Relaxed crystal structures

NpPtB2 (R-3m), relaxed in PBE:
{"group": "R-3m", "cell": {"a": 7.642, "c": 11.45}, "sites": [["Np", "6c", 0, 0, 0.3225], ["Np", "3a", 0, 0, 0], ["B", "18g", 0.2194, 0, 0.5], ["Pt", "9d", 0.5, 0, 0.5]]}

NpB3 (R-3m), relaxed in PBE:
{"group": "R-3m", "cell": {"a": 6.738, "c": 10.606}, "sites": [["Np", "6c", 0, 0, 0.3126], ["Np", "3a", 0, 0, 0], ["B", "18g", 0.2629, 0, 0.5], ["B", "9d", 0.5, 0, 0.5]]}
